Relaxed crystal structures

Tl4Sn3O8 (P-3m1), relaxed in r2SCAN:
{"group": "P-3m1", "cell": {"a": 6.342, "c": 9.031}, "sites": [["Tl", "2c", 0, 0, 0.2774], ["Tl", "2d", "2/3", "1/3", 0.3369], ["Sn", "3e", 0.5, 0, 0], ["O", "2d", "1/3", "2/3", 0.1193], ["O", "6i", 0.817, 0.183, 0.1239]]}

La2CdSnO6 (P21/c), relaxed in r2SCAN:
{"group": "P2_1/n", "cell": {"a": 5.735, "b": 5.995, "c": 8.257, "beta": 90.34}, "sites": [["La", "4e", 0.9833, 0.0562, 0.2516], ["Cd", "2b", 0.5, 0, 0], ["Sn", "2c", 0, 0.5, 0], ["O", "4e", 0.117, 0.45, 0.2355], ["O", "4e", 0.7072, 0.317, 0.0558], ["O", "4e", 0.1786, 0.2122, 0.9332]]}

Ba4ZnSn2WO12 (P4/mmm), relaxed in r2SCAN:
{"group": "P4/mmm", "cell": {"a": 5.768, "c": 8.354}, "sites": [["Ba", "4i", 0, 0.5, 0.2304], ["Zn", "1a", 0, 0, 0], ["Sn", "1c", 0.5, 0.5, 0], ["W", "1b", 0, 0, 0.5], ["Sn", "1d", 0.5, 0.5, 0.5], ["O", "4j", 0.2517, 0.2517, 0], ["O", "4k", 0.2396, 0.2396, 0.5], ["O", "2g", 0, 0, 0.2745], ["O", "2h", 0.5, 0.5, 0.2605]]}

Ba6ZnSn3Nb2O18 (I4/mmm), relaxed in r2SCAN:
{"group": "I4/mmm", "cell": {"a": 5.797, "c": 25.008}, "sites": [["Ba", "8g", 0, 0.5, 0.0765], ["Ba", "4d", 0, 0.5, 0.25], ["Zn", "2a", 0, 0, 0], ["Sn", "2b", 0, 0, 0.5], ["Nb", "4e", 0, 0, 0.165], ["Sn", "4e", 0, 0, 0.3329], ["O", "8h", 0.2518, 0.2518, 0], ["O", "16m", 0.2444, 0.2444, 0.1692], ["O", "4e", 0, 0, 0.0905], ["O", "4e", 0, 0, 0.2504], ["O", "4e", 0, 0, 0.4135]]}

Ba6CdSn3Nb2O18 (I4/m), relaxed in r2SCAN:
{"group": "I4/m", "cell": {"a": 5.855, "c": 25.229}, "sites": [["Ba", "8g", 0, 0.5, 0.0787], ["Ba", "4d", 0, 0.5, 0.25], ["Cd", "2a", 0, 0, 0], ["Sn", "2b", 0, 0, 0.5], ["Nb", "4e", 0, 0, 0.1673], ["Sn", "4e", 0, 0, 0.3323], ["O", "8h", 0.2902, 0.2317, 0], ["O", "16i", 0.2416, 0.2461, 0.1705], ["O", "4e", 0, 0, 0.0936], ["O", "4e", 0, 0, 0.2508], ["O", "4e", 0, 0, 0.4119]]}

Ba6HgSn3Ta2O18 (I4/m), relaxed in r2SCAN:
{"group": "I4/m", "cell": {"a": 5.847, "c": 25.577}, "sites": [["Ba", "8g", 0, 0.5, 0.0807], ["Ba", "4d", 0, 0.5, 0.25], ["Hg", "2a", 0, 0, 0], ["Sn", "2b", 0, 0, 0.5], ["Ta", "4e", 0, 0, 0.1691], ["Sn", "4e", 0, 0, 0.3317], ["O", "8h", 0.3158, 0.2137, 0], ["O", "16i", 0.2411, 0.2467, 0.1719], ["O", "4e", 0, 0, 0.0963], ["O", "4e", 0, 0, 0.2509], ["O", "4e", 0, 0, 0.4107]]}

Ba6CdSn3Nb2O18 (P-3m1), relaxed in r2SCAN:
{"group": "P-3m1", "cell": {"a": 5.865, "c": 14.432}, "sites": [["Ba", "2d", "2/3", "1/3", 0.0836], ["Ba", "2c", 0, 0, 0.251], ["Ba", "2d", "1/3", "2/3", 0.418], ["Cd", "1a", 0, 0, 0], ["Nb", "2d", "1/3", "2/3", 0.1675], ["Sn", "2d", "2/3", "1/3", 0.3351], ["Sn", "1b", 0, 0, 0.5], ["O", "6i", 0.1767, 0.8233, 0.0939], ["O", "6i", 0.4988, 0.5012, 0.253], ["O", "6i", 0.8337, 0.1663, 0.4173]]}

Ba6CdSn3Nb2O18 (I4mm), relaxed in r2SCAN:
{"group": "I4mm", "cell": {"a": 5.869, "c": 24.982}, "sites": [["Ba", "4b", 0, 0.5, 0.081], ["Ba", "4b", 0, 0.5, 0.253], ["Ba", "4b", 0, 0.5, 0.4189], ["Cd", "2a", 0, 0, 0.0008], ["Nb", "2a", 0, 0, 0.1687], ["Sn", "2a", 0, 0, 0.334], ["Nb", "2a", 0, 0, 0.4999], ["Sn", "2a", 0, 0, 0.6685], ["Sn", "2a", 0, 0, 0.8339], ["O", "2a", 0, 0, 0.0938], ["O", "2a", 0, 0, 0.2503], ["O", "2a", 0, 0, 0.4188], ["O", "2a", 0, 0, 0.5875], ["O", "2a", 0, 0, 0.7508], ["O", "2a", 0, 0, 0.9127], ["O", "8c", 0.2668, 0.2668, 0.004], ["O", "8c", 0.2449, 0.2449, 0.1705], ["O", "8c", 0.2477, 0.2477, 0.3329]]}
